Relaxed surfaces of N3HgCa3Ag (I4mm)

Miller indices refer to the conventional cell with roughly a = 3.6 Å, c = 21.5 Å. A slab's termination, or an adsorbate's site, needn't be the most stable one. Unless it was free, the lattice is the bulk crystal's, which may come from another functional.

A (110) slab (5 Ag, 15 Ca, 5 Hg and 15 N atoms), relaxed in r2SCAN+rVV10:
40
Lattice="4.9869 0 0 -2.4935 10.844 0 0 0 24.9939" pbc="T T F"
Hg 0 2.099 7.348
Ag 2.493 8.734 7.427
N 0 4.131 7.462
Ca 2.493 4.426 7.467
Ca 0 6.515 7.539
N 2.493 6.711 7.528
N 0 0.037 7.656
Ca 0 10.686 7.66
Hg 2.493 2.074 10.018
N 2.493 4.103 9.955
Ca 0 4.317 9.977
N 0 6.621 9.983
Ca 2.493 6.573 9.997
Ag 0 8.657 10.044
Ca 2.493 10.633 10.02
N 0 10.82 10.009
Hg 0 2.06 12.497
N 0 4.089 12.497
Ca 2.493 4.344 12.497
Ca 0 6.532 12.497
N 2.493 6.649 12.497
Ag 2.493 8.675 12.497
Ca 0 10.668 12.497
N 2.493 10.824 12.497
Hg 2.493 2.074 14.976
N 2.493 4.103 15.038
Ca 0 4.317 15.017
N 0 6.621 15.011
Ca 2.493 6.573 14.996
Ag 0 8.657 14.95
Ca 2.493 10.633 14.974
N 0 10.82 14.985
N 0 0.037 17.338
Ca 0 10.686 17.334
N 0 4.131 17.532
Ca 2.493 4.426 17.527
Ca 0 6.515 17.455
N 2.493 6.711 17.466
Hg 0 2.099 17.646
Ag 2.493 8.734 17.567

A (112) slab (5 Ag, 15 Ca, 5 Hg and 15 N atoms), relaxed in r2SCAN+rVV10 with the first 14 atoms held:
40
Lattice="4.9869 0 0 0 11.127 0 0 0 26.7248" pbc="T T F"
Ca 0 5.276 11.447
N 2.493 5.376 11.47
Ag 2.493 7.353 11.925
Ca 0 9.291 12.37
N 2.493 9.442 12.405
Hg 2.493 0.348 12.872
N 2.493 2.329 13.328
Ca 0 2.557 13.38
Ca 2.493 4.717 13.877
N 0 4.818 13.9
Ag 0 6.795 14.355
Ca 2.493 8.732 14.8
N 0 8.883 14.835
Hg 0 10.916 15.302
Ca 0 10.366 7.647
N 2.493 10.699 7.719
Hg 2.493 1.593 7.985
N 2.493 3.588 8.466
Ca 0 3.765 8.488
Ca 2.493 5.806 9.038
N 0 5.97 9.077
Ag 0 7.895 9.553
Ca 2.493 9.844 9.918
N 0 10 9.98
Hg 0 0.911 10.459
N 0 2.903 10.859
Ca 2.493 3.126 10.912
N 0 1.755 15.792
Ca 2.493 1.997 15.833
Ca 0 4.165 16.295
N 2.493 4.248 16.406
Ag 2.493 6.216 17.078
Ca 0 8.194 17.088
N 2.493 8.351 17.16
Hg 2.493 10.297 17.905
N 2.493 1.166 18.223
Ca 0 1.423 18.257
Ca 2.493 3.511 18.722
N 0 3.594 18.736
Ag 0 5.611 19.017
